Relaxed structures: Pm-3m Ti3AlN(111) on R-3c GaF3(0001)

3 cells of Ti3AlN(111) on 4 of GaF3(0001), with [1-21] along [1-210]; the film is strained by −4.1% and −4.1% in the plane and +4.0% along its normal. The learned potential PET-MAD placed the film on the substrate, for up to three pairs of terminations. DFT then relaxed up to 6 Å on each side of the interface, with the rest of the substrate held and the rest of the film rigid, and the same atoms of each slab alone.

The interface (15 Al, 108 F, 36 Ga, 15 N and 45 Ti atoms), relaxed in r2SCAN+rVV10:
219
Lattice="-9.6583 0 0 4.8291 -8.3643 0 0 0 46.08" pbc="T T F"
F 2.479 -6.597 6.826
F 0.064 -2.414 6.826
F -1.402 -7.274 7.034
F -3.817 -3.092 7.034
F -4.212 -7.075 7.418
F -6.627 -2.893 7.418
Ga -2.645 -7.053 8.217
Ga -5.06 -2.871 8.217
Ga 2.52 -6.931 8.489
Ga 0.105 -2.749 8.489
F -0.621 -4.233 9.268
F -3.035 -0.051 9.268
F 1.489 -5.698 9.384
F -5.48 -4.319 9.379
F -0.926 -1.516 9.384
F -7.895 -0.137 9.379
F -0.976 -6.828 9.486
F -3.242 -5.717 9.466
F -3.391 -2.646 9.486
F -5.657 -1.535 9.466
F 3.972 -6.907 9.566
F 1.558 -2.725 9.566
Ga -0.062 -5.63 10.514
Ga -2.477 -1.447 10.514
Ga -4.754 -5.56 10.565
Ga -7.169 -1.378 10.565
F 0.671 -6.984 11.62
F -6.333 -5.432 11.63
F -1.544 -5.421 11.645
F 0.876 -4.367 11.592
F -1.744 -2.802 11.62
F -8.748 -1.25 11.63
F -3.959 -1.239 11.645
F -1.539 -0.184 11.592
F -4.156 -6.976 11.655
F -3.943 -4.28 11.654
F -6.571 -2.794 11.655
F -6.358 -0.098 11.654
Ga 0.004 -8.352 12.748
Ga -2.41 -4.17 12.748
Ga 2.405 -4.194 12.725
Ga -0.009 -0.012 12.725
F -3.293 -8.237 13.828
F 1.536 -8.237 13.828
F -0.879 -7.098 13.828
F 3.951 -7.098 13.828
F -3.072 -5.576 13.828
F 1.757 -5.576 13.828
F -5.708 -4.054 13.828
F -0.879 -4.054 13.828
F -3.293 -2.916 13.828
F 1.536 -2.916 13.828
F -5.487 -1.394 13.828
F -0.657 -1.394 13.828
Ga -2.415 -6.97 14.927
Ga 2.415 -6.97 14.927
Ga -4.829 -2.788 14.927
Ga 0 -2.788 14.927
F -3.95 -6.843 16.026
F 0.879 -6.843 16.026
F -1.536 -5.704 16.026
F 3.293 -5.704 16.026
F -4.172 -4.182 16.026
F 0.657 -4.182 16.026
F -6.365 -2.66 16.026
F -1.536 -2.66 16.026
F -3.951 -1.522 16.026
F 0.879 -1.522 16.026
F -6.586 0 16.026
F -1.757 0 16.026
Ga -4.829 -5.576 17.125
Ga 0 -5.576 17.125
Ga -7.244 -1.394 17.125
Ga -2.415 -1.394 17.125
F -5.487 -6.97 18.224
F -0.657 -6.97 18.224
F -3.293 -5.449 18.224
F 1.536 -5.449 18.224
F -5.708 -4.31 18.224
F -0.879 -4.31 18.224
F -7.901 -2.788 18.224
F -3.072 -2.788 18.224
F -5.708 -1.266 18.224
F -0.879 -1.266 18.224
F -8.122 -0.128 18.224
F -3.293 -0.128 18.224
Ga -2.415 -4.182 19.322
Ga 2.415 -4.182 19.322
Ga -4.829 0 19.322
Ga 0 0 19.322
F -1.536 -8.237 20.421
F 3.293 -8.237 20.421
F -3.95 -7.098 20.421
F 0.879 -7.098 20.421
F -1.757 -5.576 20.421
F 3.072 -5.576 20.421
F -3.95 -4.054 20.421
F 0.879 -4.054 20.421
F -6.365 -2.916 20.421
F -1.536 -2.916 20.421
F -4.172 -1.394 20.421
F 0.657 -1.394 20.421
Ga -2.419 -6.965 21.512
Ga 2.417 -6.975 21.519
Ga -4.83 -2.787 21.508
Ga 0.003 -2.794 21.513
F -3.055 -8.347 22.626
F -0.879 -6.864 22.6
F -5.702 -6.811 22.61
F -3.301 -5.7 22.603
F 1.529 -5.72 22.624
F -5.49 -4.163 22.624
F -0.653 -4.198 22.596
F -3.315 -2.67 22.633
F -8.117 -2.639 22.587
F -0.902 -1.566 22.607
F -5.682 -1.507 22.607
F -3.072 -0.017 22.594
Ga -0.018 -5.598 23.692
Ga -4.83 -5.544 23.716
Ga -7.213 -1.386 23.69
Ga -2.431 -1.412 23.711
F -1.452 -0.125 24.66
F -4.105 -6.919 24.794
F -1.553 -5.52 24.77
F 0.786 -4.316 24.826
F -6.634 -2.814 24.753
F -8.758 -1.282 24.773
F 0.664 -6.922 24.882
F -6.348 -5.458 24.871
F -3.95 -4.333 24.873
F -1.794 -2.766 24.889
F -3.896 -1.209 24.888
F -6.355 -0.146 24.856
Ga -4.792 -8.344 25.836
Ga 2.33 -4.168 25.93
Ga 0.011 -8.309 26.012
Ga -2.371 -4.26 25.972
F 2.491 -8.062 26.951
F -5.306 -2.851 26.98
F -0.189 -2.64 27.026
F -4.923 -5.527 27.138
F -7.504 -1.237 27.153
F -2.63 -7.009 27.328
Ti 3.754 -7.002 28.209
Ti -5.76 -1.409 28.307
Ti -1.032 -1.24 28.314
Ti -5.945 -4.19 28.416
Ti -1.079 -3.912 28.427
Ti 1.363 -2.792 28.387
Al -3.381 -8.291 28.482
Ti 1.298 -8.343 28.534
Ti -3.409 -5.38 28.523
Ti -0.981 -6.908 28.638
Al 1.323 -5.472 28.567
Al -3.346 -2.616 28.691
N 3.067 -8.198 29.614
N -6.616 -2.653 29.594
N -1.75 -5.363 29.673
Ti -4.865 -8.093 30.739
Al -0.135 -2.581 30.811
Ti -7.311 -1.123 30.8
Al -0.116 -8.173 30.94
Ti 2.33 -6.745 30.885
Al -4.983 -5.36 30.858
Ti -4.956 -2.557 30.863
Ti -2.498 -6.722 31.007
Ti -0.163 -5.379 30.957
Ti -2.536 -4.023 31.017
Ti -7.388 -3.913 30.959
Ti -2.447 -1.157 31.01
N -3.38 -8.19 32.107
N 1.474 -5.376 32.124
N -3.385 -2.575 32.135
Ti -4.205 -6.773 33.338
Ti 0.6 -1.245 33.288
Ti -1.803 -8.182 33.401
Al 3.073 -8.165 33.388
Ti 0.67 -6.786 33.382
Al -1.766 -5.394 33.418
Ti 3.06 -5.368 33.386
Ti -4.2 -3.974 33.389
Ti 0.637 -4.019 33.406
Al -6.605 -2.582 33.375
Ti -1.802 -2.618 33.423
Ti -4.179 -1.198 33.395
N -0.162 -8.173 34.628
N -4.992 -5.385 34.628
N -0.162 -2.597 34.628
Al -3.379 -8.17 35.84
Al 1.45 -5.382 35.84
Al -3.379 -2.594 35.84
Ti 1.454 -8.169 35.856
Ti -0.965 -6.772 35.856
Ti 3.863 -6.779 35.863
Ti -3.375 -5.381 35.856
Ti -5.794 -3.984 35.856
Ti -0.967 -3.991 35.863
Ti 1.454 -2.593 35.856
Ti -5.796 -1.203 35.863
Ti -0.965 -1.196 35.856
N 3.059 -8.172 37.12
N -1.77 -5.384 37.12
N -6.599 -2.596 37.12
Al -0.161 -8.169 38.19
Al -4.99 -5.381 38.19
Al -0.161 -2.592 38.19
Ti 4.662 -8.168 38.41
Ti -2.575 -6.771 38.407
Ti 2.255 -6.779 38.4
Ti -0.167 -5.38 38.41
Ti -2.575 -3.991 38.4
Ti 2.254 -3.983 38.407
Ti -4.997 -2.592 38.41
Ti -7.404 -1.203 38.4
Ti -2.575 -1.195 38.407
N -3.38 -8.171 39.385
N 1.449 -5.383 39.385
N -3.38 -2.595 39.385

The strained slab of Pm-3m Ti3AlN(111) alone (15 Al, 15 N and 45 Ti atoms), relaxed in r2SCAN+rVV10:
75
Lattice="-9.6583 0 0 4.8291 -8.3643 0 0 0 24" pbc="T T F"
Al -3.362 -8.208 6.408
Al 1.467 -5.42 6.408
Al -3.362 -2.632 6.408
Ti 1.461 -8.209 6.581
Ti -0.945 -6.819 6.585
Ti 3.885 -6.81 6.602
Ti -3.368 -5.421 6.581
Ti -5.774 -4.031 6.585
Ti -0.944 -4.022 6.602
Ti 1.461 -2.633 6.581
Ti -5.773 -1.234 6.602
Ti -0.945 -1.243 6.585
N 3.07 -8.216 7.776
N -1.759 -5.428 7.776
N -6.588 -2.64 7.776
Al -0.149 -8.217 8.965
Ti 4.675 -8.218 9.027
Ti -2.561 -6.817 9.029
Ti 2.266 -6.825 9.025
Al -4.979 -5.429 8.965
Ti -0.154 -5.429 9.027
Ti -2.563 -4.037 9.025
Ti 2.268 -4.029 9.029
Ti -4.983 -2.641 9.027
Al -0.149 -2.641 8.965
Ti -7.392 -1.249 9.025
Ti -2.561 -1.241 9.029
N -3.371 -8.22 10.245
N 1.458 -5.432 10.245
N -3.371 -2.644 10.245
Ti -1.766 -8.229 11.495
Al 3.065 -8.226 11.492
Ti -4.177 -6.836 11.498
Ti 0.649 -6.838 11.487
Al -1.764 -5.438 11.492
Ti 3.063 -5.44 11.495
Ti -4.181 -4.05 11.487
Ti 0.652 -4.048 11.498
Al -6.593 -2.65 11.492
Ti -1.766 -2.652 11.495
Ti -4.177 -1.26 11.498
Ti 0.648 -1.262 11.487
N -0.159 -8.232 12.74
N -4.988 -5.444 12.74
N -0.159 -2.656 12.74
Al -3.375 -8.229 13.952
Ti 1.458 -8.228 13.968
Ti -0.962 -6.832 13.968
Ti 3.866 -6.838 13.975
Ti -3.371 -5.44 13.968
Al 1.454 -5.441 13.952
Ti -5.791 -4.044 13.968
Ti -0.963 -4.05 13.975
Al -3.376 -2.653 13.952
Ti 1.458 -2.652 13.968
Ti -5.792 -1.262 13.975
Ti -0.962 -1.256 13.968
N 3.063 -8.232 15.232
N -1.766 -5.444 15.232
N -6.596 -2.656 15.232
Al -0.158 -8.228 16.302
Al -4.987 -5.44 16.302
Al -0.158 -2.652 16.302
Ti 4.665 -8.227 16.523
Ti -2.571 -6.83 16.52
Ti 2.258 -6.838 16.512
Ti -0.164 -5.439 16.523
Ti -2.571 -4.05 16.512
Ti 2.258 -4.042 16.52
Ti -4.993 -2.651 16.523
Ti -7.4 -1.262 16.512
Ti -2.571 -1.254 16.52
N -3.377 -8.23 17.497
N 1.452 -5.442 17.497
N -3.377 -2.654 17.497

The interface (15 Al, 108 F, 36 Ga, 15 N and 45 Ti atoms), relaxed in r2SCAN+rVV10:
219
Lattice="-9.6583 0 0 4.8291 -8.3643 0 0 0 48" pbc="T T F"
F 2.068 -6.608 7.133
F -0.347 -2.426 7.133
Ga 1.887 -6.741 8.835
Ga -0.528 -2.559 8.835
F -0.037 -6.668 9.294
F -2.451 -2.486 9.294
F -3.871 -5.138 9.375
F -6.285 -0.956 9.375
F 3.67 -6.696 9.573
F -0.715 -4.225 9.582
F 1.255 -2.514 9.573
F -3.13 -0.043 9.582
F 1.726 -5.182 9.839
F -0.689 -1 9.839
Ga -4.861 -5.651 10.693
Ga 0.027 -5.488 10.731
Ga -7.276 -1.469 10.693
Ga -2.387 -1.306 10.731
F -4.179 -7.064 11.694
F -1.561 -5.437 11.724
F -6.594 -2.882 11.694
F -3.976 -1.255 11.724
F 0.658 -6.936 11.8
F -6.323 -5.428 11.837
F -3.998 -4.329 11.834
F -1.757 -2.754 11.8
F -8.737 -1.246 11.837
F -6.412 -0.147 11.834
F 0.803 -4.255 11.937
F -1.612 -0.072 11.937
Ga -0.02 -8.356 12.863
Ga 4.821 -8.356 12.924
Ga -2.435 -4.174 12.863
Ga 2.406 -4.174 12.924
F -3.301 -8.225 13.995
F 1.505 -8.222 13.987
F -0.892 -7.105 13.985
F 3.966 -7.07 14.007
F -3.04 -5.587 13.971
F 1.765 -5.579 13.994
F -5.715 -4.043 13.995
F -0.91 -4.04 13.987
F -3.306 -2.923 13.985
F 1.552 -2.888 14.007
F -5.455 -1.405 13.971
F -0.649 -1.397 13.994
Ga -2.415 -6.97 15.093
Ga 2.415 -6.97 15.093
Ga -4.829 -2.788 15.093
Ga 0 -2.788 15.093
F -3.95 -6.843 16.192
F 0.879 -6.843 16.192
F -1.536 -5.704 16.192
F 3.293 -5.704 16.192
F -4.172 -4.182 16.192
F 0.657 -4.182 16.192
F -6.365 -2.66 16.192
F -1.536 -2.66 16.192
F -3.951 -1.522 16.192
F 0.879 -1.522 16.192
F -6.586 0 16.192
F -1.757 0 16.192
Ga -4.829 -5.576 17.291
Ga 0 -5.576 17.291
Ga -7.244 -1.394 17.291
Ga -2.415 -1.394 17.291
F -5.487 -6.97 18.39
F -0.657 -6.97 18.39
F -3.293 -5.449 18.39
F 1.536 -5.449 18.39
F -5.708 -4.31 18.39
F -0.879 -4.31 18.39
F -7.901 -2.788 18.39
F -3.072 -2.788 18.39
F -5.708 -1.266 18.39
F -0.879 -1.266 18.39
F -8.122 -0.128 18.39
F -3.293 -0.128 18.39
Ga -2.415 -4.182 19.488
Ga 2.415 -4.182 19.488
Ga -4.829 0 19.488
Ga 0 0 19.488
F -1.536 -8.237 20.587
F 3.293 -8.237 20.587
F -3.95 -7.098 20.587
F 0.879 -7.098 20.587
F -1.757 -5.576 20.587
F 3.072 -5.576 20.587
F -3.95 -4.054 20.587
F 0.879 -4.054 20.587
F -6.365 -2.916 20.587
F -1.536 -2.916 20.587
F -4.172 -1.394 20.587
F 0.657 -1.394 20.587
Ga -2.415 -6.97 21.686
Ga 2.415 -6.97 21.686
Ga -4.829 -2.788 21.686
Ga 0 -2.788 21.686
F -0.897 -1.539 22.746
F -3.128 -0.017 22.737
F -5.722 -6.777 22.8
F -0.883 -6.832 22.8
F -3.309 -5.694 22.786
F 1.545 -5.742 22.817
F -0.632 -4.196 22.805
F -5.49 -4.147 22.796
F -8.122 -2.655 22.784
F -3.298 -2.676 22.773
F -5.688 -1.514 22.799
F -7.85 0 22.782
Ga -2.431 -1.391 23.828
Ga 0.026 -5.604 23.897
Ga -4.843 -5.508 23.905
Ga -7.226 -1.411 23.885
F -1.553 -0.05 24.738
F -1.797 -2.822 24.926
F -8.783 -1.125 24.884
F -4.085 -6.866 24.968
F -1.516 -5.554 25.028
F -6.359 -5.282 25.019
F -3.926 -4.274 25.046
F 0.879 -4.346 24.987
F -6.561 -2.759 25.005
F -3.954 -1.378 25.013
F 0.564 -6.995 25.099
F -6.374 -0.134 25.054
Ga -4.877 -8.243 25.949
Ga -2.314 -4.231 26.013
Ga -4.831 -0.137 26.082
Ga 2.361 -4.117 26.199
F 3.697 -6.97 26.736
F -0.93 -1.326 26.741
F 1.472 -2.583 26.854
F 1.459 -8.282 27.133
F -0.851 -3.86 27.179
F 1.498 -5.219 27.427
F -3.743 -8.207 27.471
F -2.999 -4.912 27.522
F -5.965 -3.904 27.522
F -5.772 -0.849 27.522
Ga 0.099 -2.218 28.086
Ga 2.798 -7.432 28.346
F -0.709 -6.218 28.467
F -2.379 -2.63 28.753
Ti -1.468 -4.475 29.3
Ti -6.123 -1.345 29.523
Ti -4.009 -8.304 29.623
Ti 1.01 -5.404 29.649
Ti -6.133 -3.983 29.555
Ti -1.423 -7.152 30.13
Al -3.862 -5.589 30.14
Ti -3.745 -2.891 30.173
Al 1.095 -2.719 30.199
Ti -1.39 -1.365 30.193
Al 1.081 -8.331 30.255
Ti 3.324 -6.696 30.505
N -0.568 -5.414 30.957
N -5.5 -2.682 31.087
N 4.318 -8.261 31.249
Ti -2.185 -5.399 32.312
Ti 0.128 -4.033 32.311
Ti 0.262 -6.785 32.388
Ti -4.741 -4.146 32.41
Ti -7.05 -2.703 32.37
Ti 0.29 -1.304 32.445
Al -2.154 -8.261 32.508
Al -2.245 -2.658 32.514
Ti -4.659 -1.327 32.474
Ti -4.519 -6.94 32.551
Al 2.587 -5.456 32.632
Ti 2.734 -8.308 32.651
N 0.987 -8.219 33.674
N -3.762 -5.425 33.654
N 1.017 -2.715 33.659
Ti -0.579 -8.214 34.939
Ti -2.945 -6.788 34.938
Al -0.579 -5.424 34.885
Ti 1.834 -4.083 34.893
Ti -3.005 -4.011 34.898
Al -5.424 -2.669 34.914
Ti -0.598 -2.619 34.895
Ti -7.795 -1.244 34.86
Al 4.268 -8.237 34.972
Ti 1.819 -6.88 34.994
Ti -5.37 -5.481 34.962
Ti -3.052 -1.236 34.986
N -2.19 -8.228 36.176
N 2.64 -5.439 36.176
N -2.189 -2.651 36.176
Ti -3.799 -8.227 37.411
Al 1.034 -8.227 37.388
Ti -1.378 -6.829 37.404
Ti 3.451 -6.835 37.404
Al -3.795 -5.439 37.388
Ti 1.03 -5.439 37.411
Ti -6.207 -4.041 37.404
Ti -1.378 -4.047 37.404
Ti -3.799 -2.651 37.411
Al 1.034 -2.651 37.388
Ti -6.207 -1.258 37.404
Ti -1.378 -1.253 37.404
N 4.251 -8.226 38.668
N -0.578 -5.438 38.668
N -5.407 -2.65 38.668
Al -2.185 -8.229 39.738
Al 2.644 -5.44 39.738
Al -2.185 -2.652 39.738
Ti 0.226 -6.831 39.948
Ti -4.603 -4.043 39.948
Ti 0.226 -1.255 39.948
Ti 2.648 -8.23 39.956
Ti -4.603 -6.84 39.959
Ti -2.181 -5.442 39.956
Ti 0.227 -4.052 39.959
Ti -7.011 -2.654 39.956
Ti -4.602 -1.264 39.959
N 1.032 -8.227 40.933
N -3.797 -5.439 40.933
N 1.032 -2.651 40.933

The interface (15 Al, 108 F, 36 Ga, 15 N and 45 Ti atoms), relaxed in r2SCAN+rVV10:
219
Lattice="-9.6583 0 0 4.8291 -8.3643 0 0 0 44.8" pbc="T T F"
F 2.479 -6.597 6.601
F 0.064 -2.414 6.601
F -1.402 -7.274 6.809
F -3.817 -3.092 6.809
F -4.212 -7.075 7.193
F -6.627 -2.893 7.193
Ga -2.645 -7.053 7.992
Ga -5.06 -2.871 7.992
Ga 2.52 -6.931 8.264
Ga 0.105 -2.749 8.264
F -0.621 -4.233 9.043
F -3.035 -0.051 9.043
F -3.242 -5.717 9.24
F 1.489 -5.698 9.158
F -5.48 -4.319 9.153
F -5.657 -1.535 9.24
F -0.926 -1.516 9.158
F -7.895 -0.137 9.153
F 3.972 -6.907 9.34
F -0.976 -6.828 9.261
F 1.558 -2.725 9.34
F -3.391 -2.646 9.261
Ga -4.754 -5.56 10.34
Ga -0.062 -5.63 10.289
Ga -7.169 -1.378 10.34
Ga -2.477 -1.447 10.289
F -4.156 -6.976 11.43
F 0.671 -6.984 11.395
F -6.333 -5.432 11.405
F -1.544 -5.421 11.42
F 0.876 -4.367 11.367
F -3.943 -4.28 11.428
F -6.571 -2.794 11.43
F -1.744 -2.802 11.395
F -8.748 -1.25 11.405
F -3.959 -1.239 11.42
F -1.539 -0.184 11.367
F -6.358 -0.098 11.428
Ga 0.004 -8.352 12.523
Ga -2.41 -4.17 12.523
Ga 2.405 -4.194 12.5
Ga -0.009 -0.012 12.5
F -3.293 -8.237 13.603
F 1.536 -8.237 13.603
F -0.879 -7.098 13.603
F 3.951 -7.098 13.603
F -3.072 -5.576 13.603
F 1.757 -5.576 13.603
F -5.708 -4.054 13.603
F -0.879 -4.054 13.603
F -3.293 -2.916 13.603
F 1.536 -2.916 13.603
F -5.487 -1.394 13.603
F -0.657 -1.394 13.603
Ga -2.415 -6.97 14.702
Ga 2.415 -6.97 14.702
Ga -4.829 -2.788 14.702
Ga 0 -2.788 14.702
F -3.95 -6.843 15.801
F 0.879 -6.843 15.801
F -1.536 -5.704 15.801
F 3.293 -5.704 15.801
F -4.172 -4.182 15.801
F 0.657 -4.182 15.801
F -6.365 -2.66 15.801
F -1.536 -2.66 15.801
F -3.951 -1.522 15.801
F 0.879 -1.522 15.801
F -6.586 0 15.801
F -1.757 0 15.801
Ga -4.829 -5.576 16.899
Ga 0 -5.576 16.899
Ga -7.244 -1.394 16.899
Ga -2.415 -1.394 16.899
F -5.487 -6.97 17.998
F -0.657 -6.97 17.998
F -3.293 -5.449 17.998
F 1.536 -5.449 17.998
F -5.708 -4.31 17.998
F -0.879 -4.31 17.998
F -7.901 -2.788 17.998
F -3.072 -2.788 17.998
F -5.708 -1.266 17.998
F -0.879 -1.266 17.998
F -8.122 -0.128 17.998
F -3.293 -0.128 17.998
Ga -2.415 -4.182 19.097
Ga 2.415 -4.182 19.097
Ga -4.829 0 19.097
Ga 0 0 19.097
F -1.536 -8.237 20.196
F 3.293 -8.237 20.196
F -3.95 -7.098 20.196
F 0.879 -7.098 20.196
F -1.757 -5.576 20.196
F 3.072 -5.576 20.196
F -3.95 -4.054 20.196
F 0.879 -4.054 20.196
F -6.365 -2.916 20.196
F -1.536 -2.916 20.196
F -4.172 -1.394 20.196
F 0.657 -1.394 20.196
Ga -2.432 -6.997 21.277
Ga 2.403 -6.962 21.298
Ga -4.806 -2.789 21.29
Ga 0.006 -2.774 21.287
F -5.678 -6.841 22.33
F -3.272 -5.68 22.335
F 1.46 -5.668 22.307
F -0.77 -4.169 22.296
F -0.911 -6.876 22.369
F -5.49 -4.185 22.365
F -8.097 -2.671 22.366
F -3.304 -2.598 22.427
F -5.675 -1.574 22.445
F -0.856 -1.547 22.445
F -7.825 -0.042 22.408
F 1.857 -8.349 22.456
Ga -4.806 -5.584 23.417
Ga -0.147 -5.526 23.388
Ga -7.181 -1.47 23.528
Ga -2.356 -1.392 23.584
F 0.723 -6.809 24.439
F 0.716 -4.193 24.393
F -4.055 -6.959 24.465
F -6.387 -5.608 24.465
F -4.091 -4.334 24.607
F -1.865 -2.856 24.643
F -8.724 -1.352 24.556
F -6.297 -0.232 24.65
F -1.577 -5.448 24.652
F -6.718 -2.982 24.705
F -3.832 -1.096 24.704
F -1.379 -0.148 24.738
Ga 2.17 -4.525 25.478
Ga -4.549 -8.327 25.644
Ga 0.129 -8.059 25.723
Ga -2.612 -4.231 25.831
F -5.326 -6.629 26.763
F -0.661 -3.898 26.753
F -0.542 -1.458 26.832
N 1.641 -5.441 27
F -5.764 -1.651 27.008
N -3.361 -8.303 27.093
F -5.711 -4.085 27.069
N -3.198 -2.853 27.17
F -7.962 -2.775 27.176
Ti -1.621 -8.294 28.034
Ti -1.554 -2.637 28.116
Ti 0.762 -6.963 28.161
Ti 3.14 -5.721 28.218
Ti -4.017 -1.357 28.233
Ti 0.687 -4.306 28.347
Al -6.487 -2.82 28.301
Ti -3.978 -6.923 28.375
Al -1.726 -5.596 28.442
Ti -3.975 -4.147 28.384
Ti -8.801 -1.266 28.462
Al 3.003 -8.345 28.646
N -0.159 -8.342 29.41
N -4.978 -5.544 29.504
N -0.118 -2.773 29.481
Ti -5.917 -1.429 30.587
Ti -1.049 -6.99 30.703
Al 1.409 -5.61 30.713
Ti -5.917 -4.195 30.708
Ti -1.071 -4.154 30.693
Al -3.393 -8.344 30.799
Ti 3.87 -6.966 30.795
Al -3.43 -2.752 30.767
Ti -0.999 -1.408 30.791
Ti -3.508 -0.014 30.843
Ti -3.47 -5.537 30.866
Ti 1.343 -2.821 30.851
N 3.013 -8.35 31.996
N -1.776 -5.558 31.979
N -6.618 -2.76 31.978
Al -0.195 -8.355 33.235
Ti 4.634 -8.356 33.234
Ti -2.61 -6.961 33.235
Ti 2.22 -6.961 33.234
Al -5.024 -5.567 33.235
Ti -0.195 -5.567 33.234
Ti -2.609 -4.173 33.234
Ti 2.219 -4.173 33.235
Ti -5.024 -2.779 33.234
Al -0.195 -2.779 33.235
Ti -7.438 -1.385 33.234
Ti -2.61 -1.385 33.235
N -3.415 -8.356 34.459
N 1.414 -5.568 34.459
N -3.415 -2.78 34.459
Ti -1.804 -8.354 35.682
Al 3.028 -8.353 35.673
Ti -4.215 -6.96 35.681
Ti 0.612 -6.962 35.682
Al -1.801 -5.565 35.673
Ti 3.025 -5.566 35.682
Ti -4.218 -4.174 35.682
Ti 0.614 -4.172 35.681
Al -6.63 -2.777 35.673
Ti -1.804 -2.778 35.682
Ti -4.215 -1.384 35.681
Ti 0.612 -1.386 35.682
N -0.193 -8.355 36.91
N -5.022 -5.567 36.91
N -0.193 -2.779 36.91
Ti 1.423 -8.345 38.12
Ti -0.986 -6.949 38.12
Ti 3.84 -6.949 38.14
Ti -3.406 -5.557 38.12
Ti -5.815 -4.161 38.12
Ti -0.989 -4.161 38.14
Ti 1.423 -2.769 38.12
Ti -5.818 -1.373 38.14
Ti -0.986 -1.373 38.12
Al -3.402 -8.345 38.238
Al 1.427 -5.557 38.238
Al -3.402 -2.769 38.238

The strained slab of Pm-3m Ti3AlN(111) alone (15 Al, 15 N and 45 Ti atoms), relaxed in r2SCAN+rVV10:
75
Lattice="-9.6583 0 0 4.8291 -8.3643 0 0 0 24" pbc="T T F"
N 1.519 -5.736 6.499
N -3.31 -2.948 6.499
N -8.139 -0.16 6.499
Ti 0.703 -7.151 7.45
Ti -4.126 -7.112 7.454
Ti 3.15 -5.737 7.453
Ti -4.127 -4.362 7.45
Ti 0.703 -4.324 7.454
Ti -1.679 -2.949 7.454
Ti 0.703 -1.575 7.45
Ti -4.126 -1.536 7.454
Ti -6.508 -0.161 7.453
Al -1.7 -5.735 7.669
Al -6.529 -2.947 7.669
Al -1.7 -0.159 7.669
N -4.919 -5.735 8.737
N -0.09 -2.947 8.737
N -4.919 -0.159 8.737
Ti -0.886 -7.141 10.024
Ti 3.945 -7.111 10.031
Ti -3.323 -5.733 10.024
Al 1.52 -5.735 9.981
Ti -5.715 -4.353 10.024
Ti -0.884 -4.323 10.031
Al -3.309 -2.947 9.981
Ti 1.506 -2.945 10.024
Ti -0.886 -1.565 10.024
Ti -5.713 -1.535 10.031
Al -8.138 -0.159 9.981
Ti -3.324 -0.157 10.024
N -1.701 -5.738 11.239
N -6.53 -2.949 11.239
N -1.701 -0.161 11.239
Ti -2.509 -7.137 12.492
Ti 2.321 -7.136 12.491
Al -4.923 -5.742 12.491
Ti -0.094 -5.743 12.49
Ti -2.508 -4.348 12.491
Ti 2.32 -4.348 12.492
Ti -4.923 -2.955 12.49
Al -0.094 -2.954 12.491
Ti -7.337 -1.56 12.491
Ti -2.509 -1.56 12.492
Al -4.923 -0.166 12.491
Ti -0.094 -0.166 12.49
N 1.515 -5.743 13.716
N -3.314 -2.955 13.716
N -8.143 -0.167 13.716
Ti -4.114 -7.136 14.938
Ti 0.712 -7.138 14.938
Al -1.7 -5.74 14.93
Ti 3.126 -5.741 14.938
Ti -4.117 -4.349 14.938
Ti 0.715 -4.347 14.938
Al -6.529 -2.952 14.93
Ti -1.703 -2.953 14.938
Ti -4.114 -1.559 14.938
Ti 0.712 -1.561 14.938
Ti -6.532 -0.165 14.938
Al -1.7 -0.164 14.93
N -4.921 -5.742 16.167
N -0.092 -2.954 16.167
N -4.921 -0.166 16.167
Ti -0.885 -7.125 17.376
Ti 3.941 -7.124 17.397
Ti -3.306 -5.732 17.377
Ti -5.714 -4.337 17.376
Ti -0.888 -4.336 17.397
Ti 1.524 -2.944 17.377
Ti -5.717 -1.548 17.397
Ti -0.885 -1.548 17.376
Ti -3.306 -0.156 17.377
Al 1.528 -5.732 17.494
Al -3.301 -2.944 17.494
Al -8.13 -0.156 17.494
